Relaxed structures from a DFT study of these cases:
- Br in place of one Co atom in the top plane of the ferromagnetic Co(0001) surface
- Br in place of one Co atom 1.9 Å below the ferromagnetic Co(0001) surface
- Br in place of one Co atom 4.0 Å below the ferromagnetic Co(0001) surface

They can include metastable forms, forms that only their symmetry keeps from distorting, and reference structures, such as a clean host or a free molecule. Many lattices were held, and may come from another functional. Learned potentials proposed many of the starting structures, and made any amorphous part.

A slab (1 Br and 53 Co atoms, net moment 84.8 μB), relaxed in rev-vdW-DF2 with the first 18 atoms held:
54
Lattice="7.4199 0 0 -3.7099 6.4258 0 0 0 23.5" pbc="T T F"
Co 0 1.428 5.5
Co 2.473 1.428 5.5
Co 4.947 1.428 5.5
Co -1.237 3.57 5.5
Co 1.237 3.57 5.5
Co 3.71 3.57 5.5
Co -2.473 5.712 5.5
Co 0 5.712 5.5
Co 2.473 5.712 5.5
Co 1.237 0.714 7.497
Co 3.71 0.714 7.497
Co 6.183 0.714 7.497
Co 0 2.856 7.497
Co 2.473 2.856 7.497
Co 4.947 2.856 7.497
Co -1.237 4.998 7.497
Co 1.237 4.998 7.497
Co 3.71 4.998 7.497
Co 0.001 1.429 9.519
Co 2.473 1.426 9.516
Co 4.946 1.427 9.519
Co -1.235 3.57 9.515
Co 1.234 3.571 9.516
Co 3.711 3.57 9.515
Co -2.472 5.713 9.515
Co 0 5.712 9.516
Co 2.472 5.712 9.519
Co 1.232 0.71 11.506
Co 3.712 0.711 11.504
Co 6.186 0.716 11.494
Co -0.006 2.854 11.506
Co 2.471 2.855 11.482
Co 4.951 2.856 11.501
Co -1.238 4.997 11.482
Co 1.235 5.002 11.504
Co 3.711 5.002 11.5
Co 0.008 1.432 13.53
Co 2.481 1.422 13.512
Co 4.948 1.427 13.517
Co -1.238 3.59 13.525
Co 1.236 3.579 13.512
Co 3.711 3.57 13.495
Co -2.457 5.7 13.524
Co -0.012 5.705 13.505
Co 2.474 5.713 13.517
Co 4.928 2.834 15.431
Co 2.469 2.853 15.415
Co 3.682 4.992 15.431
Co 1.228 0.7 15.464
Co 3.713 0.737 15.478
Co 6.196 0.721 15.455
Co -0.016 2.853 15.464
Co 1.256 4.988 15.479
Br -0.654 5.338 16.999

A slab (1 Br and 53 Co atoms, net moment 84.8 μB), relaxed in rev-vdW-DF2 with the first 18 atoms held:
54
Lattice="7.4199 0 0 -3.7099 6.4258 0 0 0 23.5" pbc="T T F"
Co 0 1.428 5.5
Co 2.473 1.428 5.5
Co 4.947 1.428 5.5
Co -1.237 3.57 5.5
Co 1.237 3.57 5.5
Co 3.71 3.57 5.5
Co -2.473 5.712 5.5
Co 0 5.712 5.5
Co 2.473 5.712 5.5
Co 1.237 0.714 7.497
Co 3.71 0.714 7.497
Co 6.183 0.714 7.497
Co 0 2.856 7.497
Co 2.473 2.856 7.497
Co 4.947 2.856 7.497
Co -1.237 4.998 7.497
Co 1.237 4.998 7.497
Co 3.71 4.998 7.497
Co 0 1.428 9.518
Co 2.475 1.426 9.515
Co 4.945 1.428 9.519
Co -1.238 3.57 9.515
Co 1.235 3.571 9.516
Co 3.713 3.571 9.515
Co -2.472 5.714 9.517
Co 0 5.713 9.515
Co 2.474 5.711 9.519
Co 1.233 0.715 11.503
Co 3.713 0.708 11.504
Co 6.181 0.715 11.494
Co -0.005 2.858 11.5
Co 2.476 2.857 11.483
Co 4.953 2.852 11.507
Co -1.235 4.997 11.482
Co 1.237 5.003 11.504
Co 3.714 5.002 11.503
Co -0.009 1.433 13.51
Co 2.472 1.426 13.515
Co 4.935 1.419 13.527
Co -1.246 3.592 13.529
Co 1.235 3.571 13.496
Co 3.715 3.578 13.509
Co -2.456 5.715 13.503
Co -0.012 5.694 13.524
Co 2.482 5.709 13.525
Co 4.941 2.803 15.445
Co -0.005 2.855 15.428
Co 2.483 2.869 15.416
Co 1.29 4.989 15.443
Co 3.691 0.67 15.49
Co 6.169 0.709 15.457
Co 1.203 0.781 15.468
Co 3.757 4.992 15.479
Br -1.548 5.601 16.995

A slab (1 Br and 53 Co atoms, net moment 85 μB), relaxed in rev-vdW-DF2 with the first 18 atoms held:
54
Lattice="7.4199 0 0 -3.7099 6.4258 0 0 0 23.5" pbc="T T F"
Co 0 1.428 5.5
Co 2.473 1.428 5.5
Co 4.947 1.428 5.5
Co -1.237 3.57 5.5
Co 1.237 3.57 5.5
Co 3.71 3.57 5.5
Co -2.473 5.712 5.5
Co 0 5.712 5.5
Co 2.473 5.712 5.5
Co 1.237 0.714 7.497
Co 3.71 0.714 7.497
Co 6.183 0.714 7.497
Co 0 2.856 7.497
Co 2.473 2.856 7.497
Co 4.947 2.856 7.497
Co -1.237 4.998 7.497
Co 1.237 4.998 7.497
Co 3.71 4.998 7.497
Co 0 1.428 9.51
Co 2.482 1.431 9.514
Co 4.938 1.431 9.514
Co -1.244 3.577 9.514
Co 1.244 3.576 9.514
Co 3.71 3.57 9.53
Co -2.472 5.703 9.514
Co 0 5.712 9.524
Co 2.472 5.703 9.514
Co 1.275 0.692 11.433
Co 6.145 0.692 11.433
Co 0 2.9 11.433
Co 3.71 0.711 11.515
Co 2.475 2.857 11.528
Co 4.945 2.857 11.528
Co -1.234 5 11.515
Co 1.233 5 11.515
Co 3.71 4.996 11.529
Br 0.001 1.428 13.437
Co 2.538 1.424 13.582
Co 4.882 1.425 13.581
Co -1.267 3.629 13.581
Co 1.266 3.629 13.581
Co 3.71 3.57 13.569
Co -2.437 5.659 13.582
Co 0 5.712 13.581
Co 2.437 5.658 13.582
Co 2.473 2.856 15.524
Co 4.947 2.856 15.523
Co 3.71 4.999 15.524
Co 1.288 0.684 15.645
Co 3.71 0.708 15.569
Co 6.132 0.684 15.644
Co 0 2.916 15.643
Co -1.231 5.002 15.568
Co 1.23 5.002 15.568

A slab (1 Br and 53 Co atoms, net moment 84.8 μB), relaxed in rev-vdW-DF2 with the first 18 atoms held:
54
Lattice="7.4199 0 0 -3.7099 6.4258 0 0 0 23.5" pbc="T T F"
Co 0 1.428 5.5
Co 2.473 1.428 5.5
Co 4.947 1.428 5.5
Co -1.237 3.57 5.5
Co 1.237 3.57 5.5
Co 3.71 3.57 5.5
Co -2.473 5.712 5.5
Co 0 5.712 5.5
Co 2.473 5.712 5.5
Co 1.237 0.714 7.497
Co 3.71 0.714 7.497
Co 6.183 0.714 7.497
Co 0 2.856 7.497
Co 2.473 2.856 7.497
Co 4.947 2.856 7.497
Co -1.237 4.998 7.497
Co 1.237 4.998 7.497
Co 3.71 4.998 7.497
Co -1.237 3.528 9.45
Co 0.036 5.733 9.45
Co -0.002 1.427 9.53
Co 2.473 1.431 9.538
Co 4.949 1.426 9.53
Co 1.239 3.569 9.538
Co 3.708 3.568 9.538
Co -2.509 5.733 9.45
Co 2.473 5.715 9.529
Co 6.183 0.714 11.539
Co 1.201 0.773 11.545
Co 3.745 0.773 11.545
Co 0.034 2.796 11.545
Co 4.913 2.796 11.545
Co 2.473 2.856 11.537
Br -1.237 4.999 11.509
Co 1.305 4.999 11.545
Co 3.642 4.998 11.545
Co -0.006 1.425 13.602
Co 2.473 1.426 13.589
Co 4.952 1.425 13.602
Co 1.235 3.571 13.589
Co 3.711 3.571 13.589
Co 2.473 5.719 13.603
Co -1.237 3.537 13.679
Co -2.502 5.728 13.678
Co 0.028 5.728 13.678
Co 2.473 2.856 15.534
Co 1.235 0.723 15.563
Co 3.712 0.724 15.562
Co 6.183 0.714 15.56
Co 4.939 2.849 15.563
Co 0.007 2.85 15.563
Co -1.237 4.998 15.589
Co 1.246 4.995 15.562
Co 3.701 4.995 15.563
